Relaxed structures from a DFT study of Ti(CH2)Cl3 adsorbed on Si-terminated C49-TiSi2(021) (axes a < c < b)

They can include metastable forms and reference structures, such as a clean host or a free molecule. Learned potentials proposed many of the starting structures, and made any amorphous part.

A slab (CCl3H2Si60Ti31), relaxed in rev-vdW-DF2 with the first 50 atoms held:
97
Lattice="11.7086 0 0 -1.6479 11.592 0 0 0 25" pbc="T T F"
Si 1.822 2.099 6
Si 10.859 4.418 6
Si 8.188 6.736 6
Si 5.517 9.055 6
Si 2.845 11.373 6
Si 8.806 2.053 6.371
Si 6.135 4.371 6.371
Si 3.464 6.689 6.371
Si 0.793 9.008 6.371
Si 9.83 11.326 6.371
Ti 7.108 0.096 7.026
Ti 4.437 2.414 7.026
Ti 1.766 4.732 7.026
Ti -0.906 7.051 7.026
Ti 8.132 9.369 7.026
Ti 11.299 2.226 7.299
Ti 8.627 4.544 7.299
Ti 5.956 6.863 7.299
Ti 3.285 9.181 7.299
Ti 0.614 11.499 7.299
Si 9.6 0.269 7.954
Si 6.929 2.587 7.954
Si 4.258 4.906 7.954
Si 1.586 7.224 7.954
Si -1.085 9.543 7.954
Si 4.876 0.222 8.325
Si 2.205 2.541 8.325
Si -0.466 4.859 8.325
Si 8.571 7.177 8.325
Si 5.9 9.496 8.325
Si 0.732 0.844 9.162
Si 9.77 3.162 9.162
Si 7.098 5.481 9.162
Si 4.427 7.799 9.162
Si 1.756 10.117 9.162
Si 7.717 0.797 9.533
Si 5.045 3.115 9.533
Si 2.374 5.434 9.533
Si -0.297 7.752 9.533
Si 8.74 10.07 9.533
Ti 3.347 1.158 10.188
Ti 0.676 3.477 10.188
Ti 9.713 5.795 10.188
Ti 7.042 8.114 10.188
Ti 4.371 10.432 10.188
Ti 10.209 0.97 10.46
Ti 7.538 3.289 10.46
Ti 4.866 5.607 10.46
Ti 2.195 7.926 10.46
Ti -0.476 10.244 10.46
Si 5.847 1.338 11.109
Si 3.177 3.661 11.133
Si 0.501 5.976 11.109
Si 9.523 8.296 11.14
Si 6.873 10.596 11.14
Si 1.119 1.289 11.492
Si 10.185 3.64 11.511
Si 7.492 5.974 11.538
Si 4.861 8.259 11.538
Si 2.17 10.596 11.511
Si 8.725 1.945 12.325
Si 6.026 4.258 12.307
Si 3.367 6.565 12.306
Si 0.698 8.912 12.325
Si 9.728 11.209 12.332
Si 3.952 1.819 12.788
Si 1.245 4.169 12.788
Si 10.301 6.461 12.755
Si 4.947 11.108 12.755
Si 7.599 8.756 12.884
Ti 8.585 4.496 13.339
Ti 3.243 9.132 13.34
Ti 11.254 2.179 13.351
Ti 0.573 11.449 13.351
Ti 5.895 6.793 13.484
Ti 6.481 2.014 13.566
Ti 3.793 4.37 13.639
Ti 1.081 6.7 13.566
Ti 10.152 8.995 13.614
Ti 7.477 11.317 13.614
Si 2.096 2.415 14.288
Si 4.821 0.115 14.358
Si -0.565 4.789 14.358
Si 8.583 7.012 14.369
Si 5.735 9.485 14.369
Si 8.903 2.14 14.647
Si 6.298 4.353 14.61
Si 3.422 6.847 14.609
Si 0.865 9.116 14.646
Si 9.907 11.415 14.649
C 3.009 3.468 15.591
H 3.584 2.748 16.203
H 2.214 3.937 16.201
Cl 6.01 6.928 16.302
Ti 4.429 5.102 16.402
Cl 5.66 3.783 17.744
Cl 2.947 6.144 17.735

A slab (CCl3H2Si60Ti31), relaxed in rev-vdW-DF2 with the first 50 atoms held:
97
Lattice="11.7086 0 0 -1.6479 11.592 0 0 0 25" pbc="T T F"
Si 1.822 2.099 6
Si 10.859 4.418 6
Si 8.188 6.736 6
Si 5.517 9.055 6
Si 2.845 11.373 6
Si 8.806 2.053 6.371
Si 6.135 4.371 6.371
Si 3.464 6.689 6.371
Si 0.793 9.008 6.371
Si 9.83 11.326 6.371
Ti 7.108 0.096 7.026
Ti 4.437 2.414 7.026
Ti 1.766 4.732 7.026
Ti -0.906 7.051 7.026
Ti 8.132 9.369 7.026
Ti 11.299 2.226 7.299
Ti 8.627 4.544 7.299
Ti 5.956 6.863 7.299
Ti 3.285 9.181 7.299
Ti 0.614 11.499 7.299
Si 9.6 0.269 7.954
Si 6.929 2.587 7.954
Si 4.258 4.906 7.954
Si 1.586 7.224 7.954
Si -1.085 9.543 7.954
Si 4.876 0.222 8.325
Si 2.205 2.541 8.325
Si -0.466 4.859 8.325
Si 8.571 7.177 8.325
Si 5.9 9.496 8.325
Si 0.732 0.844 9.162
Si 9.77 3.162 9.162
Si 7.098 5.481 9.162
Si 4.427 7.799 9.162
Si 1.756 10.117 9.162
Si 7.717 0.797 9.533
Si 5.045 3.115 9.533
Si 2.374 5.434 9.533
Si -0.297 7.752 9.533
Si 8.74 10.07 9.533
Ti 3.347 1.158 10.188
Ti 0.676 3.477 10.188
Ti 9.713 5.795 10.188
Ti 7.042 8.114 10.188
Ti 4.371 10.432 10.188
Ti 10.209 0.97 10.46
Ti 7.538 3.289 10.46
Ti 4.866 5.607 10.46
Ti 2.195 7.926 10.46
Ti -0.476 10.244 10.46
Si 5.855 1.353 11.136
Si 3.188 3.659 11.134
Si 0.508 5.976 11.132
Si 9.533 8.302 11.141
Si 6.868 10.624 11.139
Si 1.145 1.297 11.474
Si 10.16 3.601 11.493
Si 7.488 5.926 11.492
Si 4.827 8.278 11.48
Si 2.17 10.595 11.51
Si 3.386 6.557 12.315
Si 0.695 8.905 12.317
Si 9.706 11.215 12.323
Si 8.724 1.982 12.491
Si 6.112 4.327 12.562
Si 3.903 1.796 12.73
Si 1.276 4.152 12.78
Si 10.313 6.49 12.78
Si 7.615 8.813 12.802
Si 4.928 11.089 12.753
Ti 11.335 2.163 13.268
Ti 8.691 4.55 13.331
Ti 5.897 6.907 13.294
Ti 3.243 9.097 13.306
Ti 0.53 11.446 13.312
Ti 3.789 4.305 13.639
Ti 1.173 6.725 13.597
Ti 10.172 9.041 13.619
Ti 7.437 11.328 13.638
Ti 6.37 1.99 13.668
Si 4.69 0.012 14.245
Si 2.089 2.396 14.266
Si 5.772 9.405 14.305
Si -0.431 4.904 14.389
Si 8.54 7.156 14.394
Si 3.602 6.73 14.626
Si 0.883 9.118 14.635
Si 9.853 11.483 14.635
Si 9.985 3.101 15.133
Si 6.966 5.488 15.063
Cl 5.131 3.172 15.525
Cl 7.651 1.109 15.65
Ti 7.559 3.454 16.427
C 9.552 3.133 16.93
H 9.921 4.061 17.399
H 9.795 2.242 17.522
Cl 6.783 4.057 18.421

A slab (CCl3H2Si60Ti31), relaxed in rev-vdW-DF2 with the first 50 atoms held:
97
Lattice="11.7086 0 0 -1.6479 11.592 0 0 0 25" pbc="T T F"
Si 1.822 2.099 6
Si 10.859 4.418 6
Si 8.188 6.736 6
Si 5.517 9.055 6
Si 2.845 11.373 6
Si 8.806 2.053 6.371
Si 6.135 4.371 6.371
Si 3.464 6.689 6.371
Si 0.793 9.008 6.371
Si 9.83 11.326 6.371
Ti 7.108 0.096 7.026
Ti 4.437 2.414 7.026
Ti 1.766 4.732 7.026
Ti -0.906 7.051 7.026
Ti 8.132 9.369 7.026
Ti 11.299 2.226 7.299
Ti 8.627 4.544 7.299
Ti 5.956 6.863 7.299
Ti 3.285 9.181 7.299
Ti 0.614 11.499 7.299
Si 9.6 0.269 7.954
Si 6.929 2.587 7.954
Si 4.258 4.906 7.954
Si 1.586 7.224 7.954
Si -1.085 9.543 7.954
Si 4.876 0.222 8.325
Si 2.205 2.541 8.325
Si -0.466 4.859 8.325
Si 8.571 7.177 8.325
Si 5.9 9.496 8.325
Si 0.732 0.844 9.162
Si 9.77 3.162 9.162
Si 7.098 5.481 9.162
Si 4.427 7.799 9.162
Si 1.756 10.117 9.162
Si 7.717 0.797 9.533
Si 5.045 3.115 9.533
Si 2.374 5.434 9.533
Si -0.297 7.752 9.533
Si 8.74 10.07 9.533
Ti 3.347 1.158 10.188
Ti 0.676 3.477 10.188
Ti 9.713 5.795 10.188
Ti 7.042 8.114 10.188
Ti 4.371 10.432 10.188
Ti 10.209 0.97 10.46
Ti 7.538 3.289 10.46
Ti 4.866 5.607 10.46
Ti 2.195 7.926 10.46
Ti -0.476 10.244 10.46
Si 5.855 1.325 11.097
Si 3.174 3.669 11.127
Si 0.498 5.985 11.126
Si 9.534 8.29 11.137
Si 6.86 10.602 11.136
Si 1.105 1.277 11.492
Si 10.169 3.631 11.518
Si 7.494 5.966 11.509
Si 4.84 8.262 11.518
Si 2.157 10.562 11.492
Si 8.701 1.924 12.325
Si 6.029 4.251 12.287
Si 3.375 6.564 12.334
Si 0.691 8.881 12.326
Si 9.703 11.191 12.331
Si 3.983 1.812 12.736
Si 1.242 4.194 12.815
Si 10.293 6.47 12.812
Si 7.614 8.774 12.801
Si 4.928 11.092 12.825
Ti 8.56 4.539 13.313
Ti 3.236 9.114 13.344
Ti 0.568 11.412 13.315
Ti 11.233 2.168 13.358
Ti 5.907 6.779 13.367
Ti 6.504 2.074 13.558
Ti 3.826 4.327 13.615
Ti 1.124 6.691 13.615
Ti 10.15 9.002 13.614
Ti 7.462 11.301 13.587
Si 1.998 2.274 14.073
Si 5.812 9.358 14.35
Si 4.694 0.126 14.369
Si -0.545 4.792 14.389
Si 8.49 7.093 14.368
Si 3.55 6.775 14.649
Si 0.873 9.107 14.649
Si 8.953 2.38 14.661
Si 6.294 4.429 14.682
Si 9.883 11.414 14.657
C 7.528 1.474 15.54
H 7.667 0.39 15.737
Cl 3.117 3.19 15.894
Ti 5.4 2.047 16.052
H 7.588 1.964 16.545
Cl 6.127 4.216 17.032
Cl 5.287 0.747 17.865

A slab (CCl3H2Si60Ti31), relaxed in rev-vdW-DF2 with the first 50 atoms held:
97
Lattice="11.7086 0 0 -1.6479 11.592 0 0 0 25" pbc="T T F"
Si 1.822 2.099 6
Si 10.859 4.418 6
Si 8.188 6.736 6
Si 5.517 9.055 6
Si 2.845 11.373 6
Si 8.806 2.053 6.371
Si 6.135 4.371 6.371
Si 3.464 6.689 6.371
Si 0.793 9.008 6.371
Si 9.83 11.326 6.371
Ti 7.108 0.096 7.026
Ti 4.437 2.414 7.026
Ti 1.766 4.732 7.026
Ti -0.906 7.051 7.026
Ti 8.132 9.369 7.026
Ti 11.299 2.226 7.299
Ti 8.627 4.544 7.299
Ti 5.956 6.863 7.299
Ti 3.285 9.181 7.299
Ti 0.614 11.499 7.299
Si 9.6 0.269 7.954
Si 6.929 2.587 7.954
Si 4.258 4.906 7.954
Si 1.586 7.224 7.954
Si -1.085 9.543 7.954
Si 4.876 0.222 8.325
Si 2.205 2.541 8.325
Si -0.466 4.859 8.325
Si 8.571 7.177 8.325
Si 5.9 9.496 8.325
Si 0.732 0.844 9.162
Si 9.77 3.162 9.162
Si 7.098 5.481 9.162
Si 4.427 7.799 9.162
Si 1.756 10.117 9.162
Si 7.717 0.797 9.533
Si 5.045 3.115 9.533
Si 2.374 5.434 9.533
Si -0.297 7.752 9.533
Si 8.74 10.07 9.533
Ti 3.347 1.158 10.188
Ti 0.676 3.477 10.188
Ti 9.713 5.795 10.188
Ti 7.042 8.114 10.188
Ti 4.371 10.432 10.188
Ti 10.209 0.97 10.46
Ti 7.538 3.289 10.46
Ti 4.866 5.607 10.46
Ti 2.195 7.926 10.46
Ti -0.476 10.244 10.46
Si 5.836 1.329 11.136
Si 3.184 3.644 11.097
Si 0.503 5.987 11.127
Si 9.536 8.303 11.126
Si 6.863 10.608 11.137
Si 1.134 1.288 11.492
Si 10.142 3.595 11.492
Si 7.498 5.95 11.518
Si 4.822 8.285 11.509
Si 2.168 10.581 11.518
Si 8.68 1.917 12.331
Si 6.03 4.243 12.325
Si 3.357 6.57 12.287
Si 0.703 8.882 12.334
Si 9.728 11.199 12.326
Si 1.312 4.13 12.737
Si 3.905 1.819 12.824
Si 10.279 6.513 12.815
Si 7.622 8.788 12.812
Si 4.943 11.092 12.801
Ti 11.253 2.139 13.315
Ti 5.889 6.858 13.313
Ti 0.565 11.432 13.344
Ti 8.561 4.486 13.358
Ti 3.236 9.098 13.367
Ti 6.439 2.027 13.588
Ti 3.833 4.393 13.558
Ti 1.155 6.646 13.616
Ti 10.162 9.009 13.615
Ti 7.479 11.32 13.614
Si 11.034 4.593 14.072
Si 4.788 0.085 14.349
Si 2.024 2.443 14.37
Si 8.492 7.111 14.389
Si 5.819 9.412 14.368
Si 0.878 9.093 14.649
Si 9.91 11.425 14.649
Si 8.86 2.14 14.657
Si 6.281 4.697 14.661
Si 3.623 6.748 14.682
C 4.855 3.793 15.54
H 4.991 2.708 15.737
Cl 0.445 5.512 15.893
Ti 2.725 4.367 16.05
H 4.918 4.284 16.544
Cl 3.458 6.539 17.029
Cl 2.607 3.078 17.871

A slab (CCl3H2Si60Ti31), relaxed in rev-vdW-DF2 with the first 50 atoms held:
97
Lattice="11.7086 0 0 -1.6479 11.592 0 0 0 25" pbc="T T F"
Si 1.822 2.099 6
Si 10.859 4.418 6
Si 8.188 6.736 6
Si 5.517 9.055 6
Si 2.845 11.373 6
Si 8.806 2.053 6.371
Si 6.135 4.371 6.371
Si 3.464 6.689 6.371
Si 0.793 9.008 6.371
Si 9.83 11.326 6.371
Ti 7.108 0.096 7.026
Ti 4.437 2.414 7.026
Ti 1.766 4.732 7.026
Ti -0.906 7.051 7.026
Ti 8.132 9.369 7.026
Ti 11.299 2.226 7.299
Ti 8.627 4.544 7.299
Ti 5.956 6.863 7.299
Ti 3.285 9.181 7.299
Ti 0.614 11.499 7.299
Si 9.6 0.269 7.954
Si 6.929 2.587 7.954
Si 4.258 4.906 7.954
Si 1.586 7.224 7.954
Si -1.085 9.543 7.954
Si 4.876 0.222 8.325
Si 2.205 2.541 8.325
Si -0.466 4.859 8.325
Si 8.571 7.177 8.325
Si 5.9 9.496 8.325
Si 0.732 0.844 9.162
Si 9.77 3.162 9.162
Si 7.098 5.481 9.162
Si 4.427 7.799 9.162
Si 1.756 10.117 9.162
Si 7.717 0.797 9.533
Si 5.045 3.115 9.533
Si 2.374 5.434 9.533
Si -0.297 7.752 9.533
Si 8.74 10.07 9.533
Ti 3.347 1.158 10.188
Ti 0.676 3.477 10.188
Ti 9.713 5.795 10.188
Ti 7.042 8.114 10.188
Ti 4.371 10.432 10.188
Ti 10.209 0.97 10.46
Ti 7.538 3.289 10.46
Ti 4.866 5.607 10.46
Ti 2.195 7.926 10.46
Ti -0.476 10.244 10.46
Si 5.85 1.322 11.14
Si 3.175 3.656 11.109
Si 0.506 5.979 11.134
Si 9.539 8.295 11.109
Si 6.851 10.615 11.14
Si 1.146 1.322 11.511
Si 10.156 3.607 11.492
Si 7.513 5.958 11.511
Si 4.822 8.293 11.538
Si 2.189 10.578 11.538
Si 8.705 1.935 12.333
Si 6.053 4.263 12.325
Si 3.355 6.577 12.307
Si 0.696 8.884 12.307
Si 9.735 11.23 12.325
Si 3.924 1.834 12.754
Si 1.281 4.137 12.789
Si 10.281 6.488 12.79
Si 7.63 8.78 12.754
Si 4.929 11.075 12.883
Ti 5.914 6.814 13.34
Ti 0.572 11.45 13.34
Ti 11.258 2.174 13.35
Ti 8.583 4.497 13.351
Ti 3.224 9.111 13.485
Ti 6.453 2.044 13.614
Ti 3.81 4.332 13.566
Ti 1.122 6.688 13.639
Ti 10.118 9.019 13.566
Ti 7.481 11.313 13.614
Si -0.577 4.732 14.286
Si 4.713 0.212 14.369
Si 2.151 2.433 14.358
Si 8.471 7.11 14.358
Si 5.912 9.333 14.369
Si 8.884 2.142 14.649
Si 6.232 4.458 14.647
Si 3.626 6.669 14.611
Si 0.75 9.166 14.611
Si 9.902 11.434 14.647
C 0.334 5.782 15.591
H 0.911 5.062 16.201
H -0.461 6.25 16.201
Cl 3.339 9.244 16.307
Ti 1.756 7.421 16.402
Cl 2.991 6.096 17.735
Cl 0.27 8.455 17.736
